Relaxed crystal structures

FeGa2Al6 (P-62m), relaxed in r2SCAN:
{"group": "P-62m", "cell": {"a": 6.999, "c": 3.274}, "sites": [["Fe", "1a", 0, 0, 0], ["Ga", "2d", "1/3", "2/3", 0.5], ["Al", "3f", 0.362, 0, 0], ["Al", "3g", 0.7439, 0, 0.5]]}

Sc3Fe3GaGe2 (P-62m), relaxed in r2SCAN:
{"group": "P-62m", "cell": {"a": 6.553, "c": 3.983}, "sites": [["Ga", "1a", 0, 0, 0], ["Ge", "2d", "1/3", "2/3", 0.5], ["Sc", "3f", 0.5794, 0, 0], ["Fe", "3g", 0.2251, 0, 0.5]]}

ScCoGa (P-62m), relaxed in r2SCAN:
{"group": "P-62m", "cell": {"a": 6.868, "c": 3.468}, "sites": [["Ga", "1a", 0, 0, 0], ["Ga", "2d", "1/3", "2/3", 0.5], ["Sc", "3f", 0.5982, 0, 0], ["Co", "3g", 0.2526, 0, 0.5]]}

Ti3Fe3GaGe2 (P-62m), relaxed in r2SCAN:
{"group": "P-62m", "cell": {"a": 6.603, "c": 3.37}, "sites": [["Ga", "1a", 0, 0, 0], ["Ge", "2d", "1/3", "2/3", 0.5], ["Ti", "3f", 0.5911, 0, 0], ["Fe", "3g", 0.2619, 0, 0.5]]}

Sc3Co3GaGe2 (P-62m), relaxed in r2SCAN:
{"group": "P-62m", "cell": {"a": 6.602, "c": 3.724}, "sites": [["Ga", "1a", 0, 0, 0], ["Ge", "2d", "1/3", "2/3", 0.5], ["Sc", "3f", 0.5833, 0, 0], ["Co", "3g", 0.2425, 0, 0.5]]}

V3Co3GaGe2 (P-62m), relaxed in r2SCAN:
{"group": "P-62m", "cell": {"a": 6.47, "c": 3.235}, "sites": [["Ga", "1a", 0, 0, 0], ["Ge", "2d", "1/3", "2/3", 0.5], ["V", "3f", 0.5949, 0, 0], ["Co", "3g", 0.2633, 0, 0.5]]}

Ti3Co3GaGe2 (P-62m), relaxed in r2SCAN:
{"group": "P-62m", "cell": {"a": 6.439, "c": 3.456}, "sites": [["Ga", "1a", 0, 0, 0], ["Ge", "2d", "1/3", "2/3", 0.5], ["Ti", "3f", 0.5899, 0, 0], ["Co", "3g", 0.2561, 0, 0.5]]}

Zr3Co3GaGe2 (P-62m), relaxed in r2SCAN:
{"group": "P-62m", "cell": {"a": 6.696, "c": 3.657}, "sites": [["Ga", "1a", 0, 0, 0], ["Ge", "2d", "1/3", "2/3", 0.5], ["Zr", "3f", 0.5919, 0, 0], ["Co", "3g", 0.2509, 0, 0.5]]}

Zr3Co3GaSi2 (P-62m), relaxed in r2SCAN:
{"group": "P-62m", "cell": {"a": 6.612, "c": 3.646}, "sites": [["Ga", "1a", 0, 0, 0], ["Si", "2d", "1/3", "2/3", 0.5], ["Zr", "3f", 0.5882, 0, 0], ["Co", "3g", 0.2556, 0, 0.5]]}

Ti3Fe3GaSi2 (P-62m), relaxed in r2SCAN:
{"group": "P-62m", "cell": {"a": 6.522, "c": 3.327}, "sites": [["Ga", "1a", 0, 0, 0], ["Si", "2d", "1/3", "2/3", 0.5], ["Ti", "3f", 0.5878, 0, 0], ["Fe", "3g", 0.2676, 0, 0.5]]}

Zr3Co3GaSi2 (Pnma), relaxed in r2SCAN:
{"group": "Pnma", "cell": {"a": 6.51, "b": 12.074, "c": 6.962}, "sites": [["Zr", "4c", -0.0144, 0.75, 0.7039], ["Zr", "8d", -0.007, 0.0808, 0.7012], ["Co", "4c", 0.1612, 0.75, 0.0601], ["Co", "8d", 0.1523, 0.0791, 0.0729], ["Ga", "4c", 0.7857, 0.75, 0.1011], ["Si", "8d", 0.7893, 0.0833, 0.1009]]}
